Relaxed surfaces of Sc2TaN3 (Pnma)

Miller indices refer to the conventional cell with roughly a = 6.3 Å, b = 4.4 Å, c = 9.5 Å. A slab's termination, or an adsorbate's site, needn't be the most stable one. Unless it was free, the lattice is the bulk crystal's, which may come from another functional.

A (010) slab (24 N, 16 Sc and 8 Ta atoms), relaxed in RPBE:
48
Lattice="6.3305 0 0 0 9.5072 0 0 0 21.6131" pbc="T T F"
N 0.788 2.359 7.408
N 3.953 2.394 7.408
N 4.012 5.488 7.406
N 0.847 8.773 7.406
Sc 5.524 0.807 7.487
Sc 2.358 3.946 7.487
N 0.721 5.504 7.485
Sc 2.371 7.122 7.493
Sc 5.537 7.139 7.493
N 3.886 8.757 7.485
Ta 2.339 0.808 7.646
Ta 5.505 3.945 7.646
N 2.367 0.797 9.641
N 5.49 0.766 9.637
N 2.324 3.987 9.637
N 5.533 3.957 9.641
N 2.357 7.123 9.626
N 5.522 7.138 9.626
Sc 0.758 2.36 9.723
Sc 3.923 2.393 9.723
Sc 3.942 5.552 9.708
Sc 0.777 8.708 9.708
Ta 0.786 5.556 9.774
Ta 3.951 8.705 9.774
Ta 2.379 0.802 11.839
Ta 5.544 3.952 11.839
Sc 5.554 0.799 11.905
Sc 2.388 3.955 11.905
Sc 2.408 7.114 11.89
Sc 5.573 7.147 11.89
N 0.808 2.37 11.987
N 3.973 2.384 11.987
N 4.006 5.52 11.977
N 0.798 5.55 11.972
N 0.841 8.741 11.977
N 3.963 8.71 11.972
Ta 0.826 5.562 13.967
Ta 3.991 8.699 13.967
N 2.444 0.751 14.128
Sc 0.794 2.368 14.12
Sc 3.959 2.385 14.12
N 5.609 4.003 14.128
Sc 3.972 5.561 14.126
Sc 0.807 8.7 14.126
N 5.483 0.734 14.207
N 2.318 4.02 14.207
N 2.377 7.113 14.205
N 5.542 7.148 14.205

A (010) slab (36 N, 24 Sc and 12 Ta atoms), relaxed in r2SCAN:
72
Lattice="6.2677 0 0 0 9.4151 0 0 0 25.9791" pbc="T T F"
N 0.787 2.345 7.422
N 3.921 2.362 7.422
N 3.976 5.434 7.412
N 0.733 5.451 7.428
N 0.842 8.688 7.412
N 3.866 8.672 7.428
Sc 5.481 0.807 7.456
Sc 2.347 3.901 7.456
Sc 2.336 7.036 7.47
Sc 5.47 7.087 7.47
Ta 2.346 0.778 7.656
Ta 5.479 3.929 7.656
N 5.42 0.747 9.625
N 2.287 3.96 9.625
N 2.339 7.069 9.624
N 5.473 7.053 9.624
N 2.341 0.787 9.663
Sc 0.75 2.345 9.682
Sc 3.884 2.363 9.682
N 5.475 3.921 9.663
Ta 0.773 5.523 9.662
Sc 3.896 5.499 9.672
Sc 0.762 8.624 9.672
Ta 3.906 8.6 9.662
Ta 2.351 0.794 11.802
Ta 5.485 3.914 11.802
Sc 5.471 0.782 11.887
N 0.79 2.343 11.893
N 3.924 2.365 11.893
Sc 2.337 3.925 11.887
N 0.747 5.475 11.936
N 3.948 5.471 11.89
Sc 2.353 7.026 11.869
Sc 5.486 7.096 11.869
N 3.881 8.647 11.936
N 0.814 8.651 11.89
N 2.386 0.768 14.043
N 5.52 3.94 14.043
N 5.454 0.764 14.089
Sc 0.781 2.319 14.11
Sc 3.915 2.389 14.11
N 2.32 3.944 14.089
Sc 3.93 5.49 14.092
N 2.344 7.05 14.087
N 5.478 7.072 14.087
Sc 0.797 8.633 14.092
Ta 0.783 5.501 14.177
Ta 3.917 8.621 14.177
Ta 2.361 0.815 16.317
Sc 5.505 0.792 16.307
Sc 2.372 3.916 16.307
Ta 5.495 3.892 16.317
N 0.793 5.494 16.316
Sc 2.384 7.052 16.297
Sc 5.517 7.07 16.297
N 3.927 8.628 16.316
N 3.929 2.346 16.355
N 0.795 2.362 16.355
N 3.981 5.455 16.355
N 0.847 8.668 16.355
Ta 0.788 5.486 18.323
Ta 3.922 8.637 18.323
Sc 0.798 2.328 18.509
Sc 3.932 2.379 18.509
Sc 3.921 5.514 18.523
Sc 0.787 8.608 18.523
N 2.401 0.743 18.551
N 5.426 0.727 18.567
N 2.292 3.981 18.567
N 5.535 3.964 18.551
N 2.347 7.053 18.557
N 5.481 7.07 18.557

A (101) slab (24 N, 16 Sc and 8 Ta atoms), relaxed in r2SCAN:
48
Lattice="4.4317 0 0 0 11.3106 0 0 0 24.8876" pbc="T T F"
N 3.324 9.071 7.531
Sc 1.108 9.154 7.47
N 1.108 11.151 7.863
Sc 3.324 11.205 7.949
N 3.324 2.096 8.349
Sc 1.108 2.021 8.381
N 1.108 4.147 8.718
Ta 3.324 4.105 8.972
Sc 1.108 6.234 9.218
N 3.324 6.264 9.179
Ta 3.324 8.378 9.45
N 1.108 8.505 9.513
N 3.324 10.643 10.01
Ta 1.108 10.727 10.052
N 1.108 1.528 10.495
Sc 3.324 1.501 10.576
Ta 1.108 3.66 10.942
N 3.324 3.697 10.954
N 1.108 5.832 11.316
Sc 3.324 5.894 11.411
Sc 1.108 8.051 11.731
N 3.324 8.061 11.692
N 1.108 10.22 12.178
Sc 3.324 10.22 12.194
Sc 1.108 1.091 12.693
N 3.324 1.09 12.71
N 1.108 3.25 13.196
Sc 3.324 3.259 13.156
Sc 1.108 5.417 13.476
N 3.324 5.479 13.571
N 1.108 7.613 13.934
Ta 3.324 7.65 13.946
Sc 1.108 9.81 14.311
N 3.324 9.783 14.392
Ta 3.324 0.584 14.835
N 1.108 0.667 14.877
N 3.324 2.806 15.374
Ta 1.108 2.933 15.438
N 1.108 5.047 15.709
Sc 3.324 5.076 15.67
Ta 1.108 7.206 15.916
N 3.324 7.164 16.169
N 1.108 9.214 16.539
Sc 3.324 9.289 16.507
Sc 1.108 0.106 16.938
N 3.324 0.159 17.025
N 1.108 2.24 17.356
Sc 3.324 2.157 17.417

A (102) slab (36 N, 24 Sc and 12 Ta atoms), relaxed in r2SCAN with the first 28 atoms held:
72
Lattice="4.4317 0 0 0 15.6774 0 0 0 25.9362" pbc="T T F"
N 1.108 7.088 10.936
Ta 3.324 7.036 10.958
Sc 1.108 4.871 11.214
N 3.324 4.868 11.244
Ta 3.324 2.692 11.524
N 1.108 2.685 11.58
Sc 1.108 0.483 11.872
N 3.324 0.534 11.876
N 1.108 13.958 12.184
Sc 3.324 13.986 12.173
Sc 1.108 11.766 12.504
N 3.324 11.784 12.552
N 1.108 9.548 12.759
Sc 3.324 9.566 12.806
Sc 1.108 7.346 13.137
N 3.324 7.374 13.127
N 1.108 5.121 13.434
Sc 3.324 5.172 13.438
N 3.324 2.969 13.73
Ta 1.108 2.963 13.786
N 1.108 0.786 14.066
Sc 3.324 0.783 14.096
N 3.324 14.243 14.374
Ta 1.108 14.296 14.352
Ta 3.324 12.047 14.722
N 1.108 12.1 14.7
Sc 1.108 9.882 14.978
N 3.324 9.88 15.008
N 3.324 15.205 7.432
Sc 1.108 15.245 7.463
N 1.108 13.234 7.751
Ta 3.324 13.259 8.016
N 3.324 11.141 8.091
Sc 1.108 11.103 8.155
N 1.108 8.92 8.472
Sc 3.324 8.932 8.476
Sc 1.108 6.744 8.783
N 3.324 6.766 8.779
N 1.108 4.561 9.022
Sc 3.324 4.583 9.072
Sc 1.108 2.425 9.429
N 3.324 2.41 9.417
N 1.108 0.134 9.558
Sc 3.324 0.249 9.561
Ta 1.108 13.602 9.984
N 3.324 13.634 10.001
N 1.108 11.406 10.298
Sc 3.324 11.395 10.383
N 3.324 9.215 10.603
Ta 1.108 9.259 10.623
N 1.108 7.696 15.307
Ta 3.324 7.723 15.299
Sc 1.108 5.505 15.598
N 3.324 5.567 15.645
N 1.108 3.302 15.918
Sc 3.324 3.346 15.901
Sc 1.108 1.003 16.386
N 3.324 1.095 16.398
N 1.108 14.494 16.487
Sc 3.324 14.479 16.538
Sc 1.108 12.335 16.846
N 3.324 12.363 16.889
N 1.108 10.086 17.23
Sc 3.324 10.163 17.173
Ta 1.108 7.975 17.327
N 3.324 8.007 17.552
N 1.108 5.905 17.822
Sc 3.324 5.852 17.791
Ta 1.108 3.67 17.923
N 3.324 3.713 18.18
Ta 3.324 1.762 18.334
N 1.108 1.645 18.535

A (100) slab (24 N, 16 Sc and 8 Ta atoms), relaxed in r2SCAN:
48
Lattice="4.4317 0 0 0 9.4151 0 0 0 28.9915" pbc="T T F"
Sc 1.108 3.977 7.641
N 3.324 4.048 7.638
N 1.108 2.392 9.002
N 1.108 5.508 9.016
Sc 3.324 2.348 9.074
Ta 3.324 5.36 9.207
N 3.324 0.775 10.601
Sc 1.108 0.88 10.599
Ta 1.108 3.93 10.64
N 3.324 3.895 10.613
Sc 1.108 6.976 10.605
N 3.324 7.036 10.569
Ta 3.324 8.609 11.99
N 1.108 8.645 12.09
N 1.108 2.324 12.158
Sc 3.324 2.389 12.194
N 1.108 5.492 12.152
Sc 3.324 5.47 12.208
Ta 1.108 0.78 13.686
N 3.324 0.761 13.658
Sc 1.108 3.917 13.746
Sc 1.108 7.049 13.678
N 3.324 7.065 13.701
N 3.324 3.944 13.796
Sc 3.324 8.625 15.245
N 1.108 8.652 15.195
Sc 3.324 2.341 15.314
N 1.108 2.358 15.29
N 1.108 5.469 15.334
Ta 3.324 5.488 15.305
Sc 1.108 0.762 16.783
N 3.324 0.784 16.84
N 3.324 7.031 16.833
Sc 1.108 7.096 16.798
N 3.324 3.937 16.901
Ta 1.108 3.901 17.001
N 1.108 2.328 18.422
Sc 3.324 2.269 18.386
N 1.108 5.483 18.391
Sc 3.324 5.588 18.392
N 1.108 8.602 18.379
Ta 3.324 8.638 18.351
Ta 1.108 0.652 19.784
Sc 1.108 7.055 19.917
N 3.324 0.8 19.976
N 3.324 7.1 19.99
Sc 3.324 8.684 21.351
N 1.108 8.756 21.354

A (102) slab (36 N, 24 Sc and 12 Ta atoms), relaxed in r2SCAN:
72
Lattice="4.4317 0 0 0 15.6774 0 0 0 25.8659" pbc="T T F"
N 1.108 1.825 7.401
Ta 3.324 1.709 7.629
N 3.324 15.396 7.747
Sc 1.108 15.395 7.798
N 1.108 13.253 8.066
Ta 3.324 13.308 8.279
Sc 1.108 11.143 8.408
N 3.324 11.202 8.365
N 1.108 8.96 8.743
Sc 3.324 8.973 8.744
Sc 1.108 6.779 9.057
N 3.324 6.808 9.06
N 1.108 4.638 9.33
Sc 3.324 4.669 9.335
Sc 1.108 2.447 9.515
N 3.324 2.369 9.565
N 1.108 0.051 9.948
Sc 3.324 0.16 9.989
Ta 1.108 13.601 10.299
N 3.324 13.617 10.29
N 1.108 11.441 10.556
Sc 3.324 11.405 10.655
N 3.324 9.227 10.872
Ta 1.108 9.296 10.902
N 1.108 7.098 11.196
Ta 3.324 7.083 11.221
Sc 1.108 4.851 11.507
N 3.324 4.881 11.495
Ta 3.324 2.672 11.702
N 1.108 2.684 11.852
Sc 1.108 0.503 12.142
N 3.324 0.532 12.158
N 1.108 13.965 12.475
Sc 3.324 13.99 12.458
Sc 1.108 11.769 12.79
N 3.324 11.786 12.818
N 1.108 9.546 13.048
Sc 3.324 9.562 13.076
Sc 1.108 7.342 13.408
N 3.324 7.367 13.39
N 1.108 5.122 13.708
Sc 3.324 5.151 13.724
N 3.324 2.97 14.014
Ta 1.108 2.983 14.164
N 1.108 0.774 14.371
Sc 3.324 0.803 14.359
Ta 1.108 14.249 14.645
N 3.324 14.234 14.67
Ta 3.324 12.036 14.964
N 1.108 12.104 14.993
Sc 1.108 9.927 15.211
N 3.324 9.89 15.31
N 1.108 7.715 15.575
Ta 3.324 7.73 15.567
Sc 1.108 5.495 15.877
N 3.324 5.603 15.918
N 1.108 3.285 16.301
Sc 3.324 3.208 16.351
Sc 1.108 0.985 16.531
N 3.324 1.017 16.536
N 1.108 14.523 16.806
Sc 3.324 14.552 16.809
Sc 1.108 12.359 17.122
N 3.324 12.372 17.123
N 1.108 10.13 17.5
Sc 3.324 10.189 17.458
Ta 1.108 8.024 17.587
N 3.324 8.079 17.8
N 1.108 5.936 18.118
Sc 3.324 5.937 18.068
Ta 1.108 3.945 18.237
N 3.324 3.83 18.465
